Relaxed point defects in SnGe4O9 (C2)

Each is one defect in a periodic cell, named by the atoms that it adds and removes. Nearby atoms may have rearranged, and its site needn't be the most stable one. Unless it was free, the lattice is the bulk crystal's, which may come from another functional.

Tl in place of one Sn atom (Ge20O45Sn4Tl, charge -1), relaxed in r2SCAN:
70
Lattice="0.254 -5.7523 -8.4345 0.254 5.7523 -8.4345 9.3578 0 -4.1571" pbc="T T T"
O 8.97 -2.021 -17.492
O 5.494 0.993 -17.41
Sn 7.927 -0.107 -16.889
O 6.847 -1.984 -16.163
O 3.031 1.035 -16.246
Ge 5.222 -2.303 -15.5
Ge 8.881 3.387 -15.48
O 8.759 -3.553 -15.151
O 5.183 2.25 -15.2
O 9.075 -0.762 -14.759
O 4.791 -0.732 -14.765
Ge 3.258 0.207 -14.729
O 1.838 -0.838 -14.628
O 8.774 2.117 -14.288
Ge 8.576 -2.283 -13.968
O 6.952 -1.976 -13.298
O 3.537 1.055 -13.222
Tl 9.61 -5.483 -12.589
Ge 5.857 -3.477 -12.643
O 2.162 -2.883 -12.57
Sn 5.942 -0.077 -12.594
Ge 2.239 2.258 -12.647
O 5.876 2.966 -12.596
O 8.38 0.944 -12.065
O 1.01 0.966 -12.121
O 4.808 -1.975 -11.973
O 8.536 3.675 -11.926
Ge 3.206 -2.338 -11.274
Ge 6.939 3.402 -11.266
O 6.747 -3.562 -10.997
O 3.105 2.162 -10.987
Ge 4.937 -5.538 -10.517
O 2.69 -0.801 -10.532
O 7.184 -0.805 -10.498
Ge 1.211 0.241 -10.538
Ge 8.661 0.236 -10.492
O 3.454 4.948 -10.512
O 6.42 4.95 -10.523
O 3.12 -3.561 -10.035
O 6.759 2.163 -10.043
Ge 6.663 -2.339 -9.756
Ge 2.93 3.403 -9.765
O 5.06 -1.976 -9.062
O 1.334 3.678 -9.105
O 1.493 0.943 -8.964
O 8.862 0.97 -8.914
O 7.706 -2.885 -8.457
Ge 4.013 -3.478 -8.39
O 0.257 -2.603 -8.438
Sn 3.923 -0.076 -8.441
Ge 0.258 2.282 -8.436
Ge 7.63 2.257 -8.385
O 3.994 2.968 -8.436
O 6.335 1.05 -7.811
O 2.918 -1.977 -7.734
Ge 1.294 -2.284 -7.064
O 1.103 2.122 -6.744
O 8.032 -0.84 -6.397
O 0.8 -0.762 -6.273
O 5.08 -0.733 -6.263
Ge 6.61 0.205 -6.301
O 1.109 -3.553 -5.881
O 4.687 2.25 -5.833
Ge 4.646 -2.305 -5.531
Ge 0.988 3.387 -5.549
O 3.022 -1.983 -4.868
O 6.839 1.036 -4.786
Sn 1.946 -0.105 -4.14
O 4.375 0.993 -3.624
O 0.898 -2.021 -3.541

Tl in place of one Sn atom (Ge20O45Sn4Tl, charge +1), loosely relaxed in r2SCAN:
70
Lattice="0.254 -5.7523 -8.4345 0.254 5.7523 -8.4345 9.3578 0 -4.1571" pbc="T T T"
O 8.962 -1.978 -17.429
O 5.365 1.025 -17.416
Sn 7.905 -0.128 -16.77
O 2.81 0.912 -16.433
O 6.833 -1.999 -16.124
Ge 5.202 -2.325 -15.464
Ge 8.936 3.489 -15.431
O 4.762 2.099 -15.181
O 8.731 -3.628 -15.146
O 1.595 -0.635 -14.78
Ge 3.163 0.327 -14.778
O 4.585 -0.819 -14.736
O 9.214 -0.851 -14.648
O 8.743 2.246 -14.227
Ge 8.653 -2.379 -13.936
O 7.08 -2.001 -13.2
O 3.447 0.93 -13.146
O 2.316 -2.662 -12.773
O 9.599 -3.111 -12.587
Sn 5.893 -0.098 -12.636
Ge 2.241 2.253 -12.62
O 5.937 2.896 -12.644
Ge 6.017 -3.485 -12.545
O 0.949 1.021 -12.062
O 8.351 1.058 -12.026
O 4.907 -2.003 -11.947
O 8.541 3.822 -11.905
Ge 3.245 -2.265 -11.349
Ge 6.915 3.425 -11.276
O 3.073 2.19 -10.953
O 6.864 -3.543 -10.885
O 2.801 -0.722 -10.555
O 3.459 4.955 -10.561
Ge 4.944 -5.545 -10.518
O 7.064 -0.741 -10.465
Ge 8.57 0.233 -10.5
Ge 1.287 0.252 -10.523
O 6.416 4.948 -10.476
O 2.983 -3.531 -10.169
O 6.766 2.198 -10.042
Ge 6.61 -2.29 -9.69
Ge 2.961 3.445 -9.741
O 4.951 -2.011 -9.083
O 1.328 3.823 -9.128
O 1.509 1.028 -8.972
O 8.92 1.02 -8.975
Ge 3.826 -3.481 -8.514
Tl 0.258 -5.719 -8.433
Sn 3.945 -0.091 -8.419
Ge 7.641 2.248 -8.394
Ge 0.26 2.315 -8.43
O 3.958 2.925 -8.392
O 7.539 -2.689 -8.259
O 2.771 -1.991 -7.857
O 6.429 0.94 -7.847
Ge 1.208 -2.376 -7.106
O 1.154 2.276 -6.807
O 0.644 -0.864 -6.381
O 5.293 -0.873 -6.305
O 8.286 -0.672 -6.254
Ge 6.713 0.25 -6.259
O 1.221 -3.645 -5.908
O 5.014 2.135 -5.835
Ge 4.664 -2.358 -5.552
Ge 0.94 3.525 -5.614
O 3.056 -1.996 -4.866
O 7.046 0.922 -4.641
Sn 1.986 -0.113 -4.236
O 0.903 -1.988 -3.621
O 4.495 1.005 -3.628

Tl in place of one Sn atom (Ge48O108Sn11Tl, atomic moments summing to 0.9 μB), relaxed in r2SCAN:
168
Lattice="7.3846 -11.5045 0.0482 7.3846 11.5045 0.0482 -5.9195 0 12.6156" pbc="T T T"
Tl 7.385 -11.404 0.048
O 7.384 -8.615 0.048
Ge 7.384 -3.485 0.048
Sn 7.385 -0.096 0.048
O 7.384 2.957 0.048
Sn 3.704 5.667 0.025
Ge 7.385 8.055 0.048
O 11.063 -2.803 0.08
Ge 11.088 2.271 0.083
O 6.129 -4.754 0.589
O 2.409 1.002 0.572
O 9.848 0.987 0.615
O 6.134 6.753 0.584
O 6.316 -1.986 0.7
O 2.608 3.766 0.665
O 10.01 3.763 0.726
O 6.307 9.507 0.711
Ge 8.385 -8.07 1.404
Ge 4.697 -2.317 1.372
Ge 12.086 -2.326 1.426
Ge 8.389 3.439 1.401
O 8.229 -3.569 1.718
O 4.523 2.183 1.682
O 11.942 2.188 1.742
O 8.229 7.934 1.722
O 4.91 -6.53 2.144
O 7.87 -6.532 2.138
Ge 6.389 -5.505 2.149
O 4.185 -0.777 2.121
Ge 2.697 0.232 2.13
O 4.92 4.968 2.133
Ge 6.402 6.002 2.141
O 1.212 -0.763 2.161
O 8.605 -0.781 2.165
O 11.569 -0.794 2.189
Ge 10.094 0.232 2.176
O 7.882 4.973 2.154
O 4.565 -3.565 2.584
O 0.846 2.191 2.568
O 8.255 2.183 2.604
O 4.555 7.926 2.589
Ge 4.41 -8.065 2.904
Ge 0.706 -2.312 2.872
Ge 8.099 -2.315 2.924
Ge 4.403 3.438 2.891
O 6.481 -1.985 3.6
O 2.782 3.765 3.563
O 10.173 3.764 3.62
O 6.475 9.508 3.608
O 6.663 -4.757 3.709
O 2.972 1.007 3.676
O 10.355 0.996 3.73
O 6.658 6.735 3.711
O 1.713 -2.796 4.227
Ge 1.716 2.266 4.229
O 5.405 2.958 4.247
Sn 1.72 5.657 4.23
Sn 5.412 11.4 4.247
O 5.411 -8.543 4.259
Ge 5.411 -3.485 4.254
O 9.101 -2.797 4.278
Sn 5.415 -0.096 4.257
Ge 9.102 2.266 4.272
Sn 9.097 5.66 4.271
Ge 5.408 8.009 4.254
O 4.16 -4.756 4.796
O 0.467 0.996 4.777
O 7.85 0.993 4.818
O 4.156 6.736 4.797
O 4.338 -1.986 4.902
O 0.649 3.766 4.883
O 8.029 3.763 4.924
O 4.34 9.51 4.908
Ge 6.416 -8.065 5.612
Ge 2.719 -2.315 5.578
Ge 10.107 -2.32 5.633
Ge 6.413 3.433 5.602
O 6.26 -3.565 5.922
O 2.568 2.184 5.898
O 9.949 2.185 5.941
O 6.26 7.928 5.923
O 2.941 -6.531 6.345
O -0.748 -0.785 6.326
O 2.217 -0.779 6.34
Ge 0.732 0.242 6.334
O 2.942 4.964 6.345
O 5.91 -6.53 6.366
Ge 4.425 -5.51 6.355
O 6.633 -0.78 6.372
O 9.599 -0.784 6.385
Ge 8.118 0.242 6.377
O 5.908 4.965 6.366
Ge 4.425 5.987 6.356
O 2.589 -3.564 6.79
O -1.1 2.186 6.771
O 6.281 2.184 6.814
O 2.59 7.929 6.789
Ge 2.434 -8.066 7.099
Ge -1.257 -2.32 7.078
Ge 6.131 -2.315 7.133
Ge 2.437 3.433 7.109
O 4.512 -1.986 7.809
O 0.821 3.763 7.787
O 8.201 3.766 7.827
O 4.51 9.509 7.803
O 4.689 -4.756 7.914
O 1 0.994 7.894
O 8.382 0.996 7.934
O 4.694 6.736 7.914
O -0.252 -2.796 8.434
Ge -0.253 2.266 8.439
Sn -0.247 5.66 8.441
O 3.439 -8.543 8.453
Ge 3.438 -3.485 8.457
O 7.136 -2.796 8.485
Sn 3.435 -0.096 8.454
Ge 7.134 2.266 8.483
O 3.444 2.958 8.465
Sn 7.129 5.657 8.481
Ge 3.442 8.008 8.457
Sn 3.439 11.4 8.465
O 2.187 -4.758 9.002
O -1.505 0.996 8.982
O 5.878 1.006 9.035
O 2.192 6.734 8.999
O 2.369 -1.985 9.112
O -1.323 3.764 9.091
O 6.068 3.764 9.148
O 2.375 9.508 9.103
Ge 4.44 -8.065 9.808
Ge 0.751 -2.315 9.788
Ge 8.145 -2.312 9.84
Ge 4.447 3.439 9.82
O 4.284 -3.566 10.128
O 0.595 2.183 10.108
O 8.003 2.19 10.144
O 4.294 7.925 10.123
O -2.718 -0.795 10.522
O 0.247 -0.78 10.546
Ge -1.243 0.232 10.535
O 0.98 -6.533 10.574
O 3.94 -6.53 10.567
Ge 2.461 -5.505 10.562
O 4.665 -0.777 10.591
O 7.637 -0.764 10.552
Ge 6.153 0.232 10.581
O 0.968 4.973 10.557
O 3.93 4.968 10.579
Ge 2.448 6.003 10.57
O 0.62 -3.568 10.994
O -3.093 2.188 10.969
O 4.326 2.183 11.03
O 0.622 7.933 10.989
Ge 0.465 -8.071 11.308
Ge -3.236 -2.326 11.285
Ge 4.152 -2.318 11.34
Ge 0.461 3.439 11.311
O 2.534 -1.986 12.012
O -1.16 3.763 11.985
O 6.241 3.766 12.046
O 2.543 9.508 12
O 2.72 -4.754 12.122
O -0.999 0.987 12.097
O 6.441 1.002 12.138
O 2.717 6.753 12.127
O -2.214 -2.803 12.632
Ge -2.239 2.271 12.629
Sn 5.146 5.667 12.686

Tl in place of one Sn atom (Ge20O45Sn4Tl, charge +1), loosely relaxed in HSE06:
70
Lattice="0.254 -5.7523 -8.4345 0.254 5.7523 -8.4345 9.3578 0 -4.1571" pbc="T T T"
O 8.959 -1.98 -17.43
O 5.352 1.017 -17.413
Tl 0.52 0 -16.865
Sn 7.885 -0.144 -16.766
O 2.788 0.925 -16.419
O 6.819 -2.01 -16.138
Ge 5.194 -2.331 -15.474
Ge 8.94 3.497 -15.436
O 8.732 -3.617 -15.161
O 4.769 2.114 -15.187
O 4.567 -0.825 -14.76
O 1.586 -0.642 -14.8
Ge 3.152 0.318 -14.781
O 9.235 -0.873 -14.607
O 8.76 2.266 -14.228
Ge 8.662 -2.404 -13.926
O 7.097 -2.014 -13.191
O 3.435 0.926 -13.161
O 2.305 -2.641 -12.763
O 9.603 -3.159 -12.588
Sn 5.898 -0.107 -12.645
Ge 2.238 2.245 -12.617
O 5.938 2.896 -12.638
Ge 6.019 -3.481 -12.547
O 4.901 -1.997 -11.959
O 0.954 1.012 -12.045
O 8.356 1.066 -12.027
O 8.528 3.845 -11.927
Ge 3.249 -2.255 -11.348
Ge 6.913 3.436 -11.277
O 3.065 2.207 -10.954
O 6.834 -3.535 -10.876
O 2.8 -0.721 -10.551
O 3.462 4.963 -10.556
Ge 4.941 -5.532 -10.521
O 7.062 -0.736 -10.469
Ge 1.287 0.247 -10.511
Ge 8.569 0.232 -10.512
O 6.405 4.952 -10.485
O 3.013 -3.524 -10.175
O 6.786 2.208 -10.049
Ge 6.609 -2.276 -9.689
Ge 2.96 3.456 -9.747
O 4.959 -2.007 -9.069
O 1.34 3.846 -9.106
O 1.509 1.046 -8.978
O 8.913 1.006 -8.986
Ge 3.828 -3.479 -8.511
Sn 3.941 -0.102 -8.412
Ge 7.642 2.239 -8.398
Ge 0.259 2.321 -8.43
O 3.951 2.928 -8.4
O 7.552 -2.663 -8.268
O 2.759 -2.006 -7.86
O 6.44 0.934 -7.833
Ge 1.202 -2.402 -7.111
O 1.131 2.293 -6.803
O 0.623 -0.885 -6.42
O 5.312 -0.876 -6.279
Ge 6.728 0.247 -6.252
O 8.298 -0.675 -6.231
O 1.204 -3.636 -5.888
O 5.017 2.153 -5.832
Ge 0.934 3.529 -5.604
Ge 4.671 -2.362 -5.547
O 3.065 -2.009 -4.863
O 7.066 0.929 -4.646
Sn 1.999 -0.129 -4.246
O 0.906 -1.989 -3.618
O 4.507 1.004 -3.633

Tl in place of one Sn atom (Ge20O45Sn4Tl, atomic moments summing to 0.9 μB), relaxed in HSE06:
70
Lattice="0.254 -5.7523 -8.4345 0.254 5.7523 -8.4345 9.3578 0 -4.1571" pbc="T T T"
O 8.971 -1.989 -17.458
O 5.422 0.992 -17.405
Sn 7.898 -0.109 -16.818
O 2.916 1.008 -16.297
O 6.84 -1.999 -16.144
Ge 5.215 -2.332 -15.501
Ge 8.903 3.453 -15.471
O 8.785 -3.55 -15.156
O 5.039 2.201 -15.2
O 4.689 -0.792 -14.775
Ge 3.218 0.224 -14.756
O 1.729 -0.759 -14.712
O 9.13 -0.773 -14.665
O 8.794 2.196 -14.275
Ge 8.619 -2.315 -13.947
O 7.015 -1.99 -13.254
O 3.478 1.021 -13.226
Ge 2.215 2.26 -12.657
Ge 5.932 -3.479 -12.604
O 2.238 -2.779 -12.65
Sn 5.956 -0.097 -12.604
O 5.885 2.945 -12.591
O 0.983 0.979 -12.102
O 8.366 1.016 -12.054
O 4.851 -1.986 -11.961
O 8.521 3.761 -11.942
Ge 3.229 -2.297 -11.293
Ge 6.928 3.423 -11.261
O 3.055 2.182 -10.987
O 6.78 -3.543 -10.944
Ge 4.937 -5.532 -10.517
O 2.715 -0.771 -10.529
O 7.159 -0.774 -10.501
Ge 1.239 0.27 -10.528
Ge 8.633 0.267 -10.502
O 3.464 4.948 -10.537
O 6.411 4.951 -10.496
O 3.087 -3.543 -10.087
O 6.809 2.184 -10.042
Ge 2.942 3.423 -9.769
Ge 6.641 -2.298 -9.737
O 5.018 -1.987 -9.071
O 1.348 3.762 -9.089
O 1.504 1.015 -8.974
O 8.887 0.981 -8.931
Tl 0.255 -5.66 -8.435
Ge 3.938 -3.479 -8.428
O 0.255 -2.867 -8.436
O 7.631 -2.78 -8.379
Sn 3.912 -0.097 -8.427
Ge 0.256 2.318 -8.436
Ge 7.654 2.259 -8.374
O 3.984 2.947 -8.439
O 2.855 -1.991 -7.778
O 6.393 1.018 -7.806
Ge 1.251 -2.315 -7.084
O 1.079 2.198 -6.756
O 0.743 -0.772 -6.366
O 5.183 -0.793 -6.254
O 8.143 -0.76 -6.317
Ge 6.654 0.224 -6.275
O 1.083 -3.55 -5.876
O 4.83 2.201 -5.832
Ge 0.967 3.453 -5.559
Ge 4.655 -2.332 -5.53
O 3.03 -2 -4.887
O 6.954 1.009 -4.734
Sn 1.975 -0.109 -4.211
O 0.898 -1.989 -3.575
O 4.447 0.992 -3.628

Tl in place of one Sn atom (Ge20O45Sn4Tl, charge -1), relaxed in HSE06:
70
Lattice="0.254 -5.7523 -8.4345 0.254 5.7523 -8.4345 9.3578 0 -4.1571" pbc="T T T"
O 8.977 -2.023 -17.487
O 5.484 0.993 -17.415
Sn 7.931 -0.116 -16.888
O 6.841 -1.988 -16.168
O 3.036 1.035 -16.24
Ge 5.223 -2.303 -15.502
Ge 8.881 3.387 -15.482
O 5.163 2.255 -15.198
O 8.749 -3.541 -15.148
O 9.084 -0.763 -14.752
O 4.781 -0.739 -14.769
Ge 3.26 0.208 -14.729
O 1.85 -0.844 -14.616
O 8.781 2.128 -14.288
Ge 8.577 -2.278 -13.967
O 6.961 -1.978 -13.291
O 3.529 1.053 -13.225
Tl 9.611 -5.49 -12.59
Ge 5.86 -3.477 -12.64
O 2.167 -2.88 -12.572
Sn 5.948 -0.09 -12.591
Ge 2.237 2.26 -12.647
O 5.874 2.97 -12.595
O 8.384 0.944 -12.058
O 1.017 0.968 -12.117
O 4.804 -1.981 -11.974
O 8.527 3.666 -11.931
Ge 3.207 -2.337 -11.276
Ge 6.939 3.401 -11.268
O 6.744 -3.552 -10.995
O 3.098 2.174 -10.989
Ge 4.937 -5.538 -10.517
O 2.68 -0.805 -10.542
O 7.193 -0.809 -10.487
Ge 1.212 0.245 -10.542
Ge 8.66 0.241 -10.49
O 3.462 4.943 -10.506
O 6.412 4.944 -10.528
O 3.123 -3.551 -10.036
O 6.766 2.175 -10.041
Ge 6.663 -2.339 -9.754
Ge 2.931 3.402 -9.763
O 5.064 -1.982 -9.06
O 1.343 3.667 -9.1
O 1.489 0.943 -8.972
O 8.855 0.971 -8.918
O 7.7 -2.881 -8.455
Ge 4.009 -3.477 -8.393
O 0.256 -2.598 -8.437
Sn 3.918 -0.09 -8.443
Ge 0.257 2.282 -8.436
Ge 7.632 2.259 -8.385
O 3.996 2.971 -8.436
O 6.343 1.049 -7.808
O 2.909 -1.979 -7.74
Ge 1.292 -2.278 -7.064
O 1.096 2.132 -6.744
O 8.02 -0.846 -6.409
O 0.79 -0.762 -6.28
O 5.089 -0.74 -6.259
Ge 6.61 0.206 -6.302
O 1.119 -3.541 -5.883
O 4.707 2.255 -5.834
Ge 4.646 -2.305 -5.529
Ge 0.989 3.387 -5.547
O 3.028 -1.988 -4.864
O 6.833 1.036 -4.792
Sn 1.941 -0.115 -4.142
O 4.385 0.994 -3.617
O 0.891 -2.022 -3.546
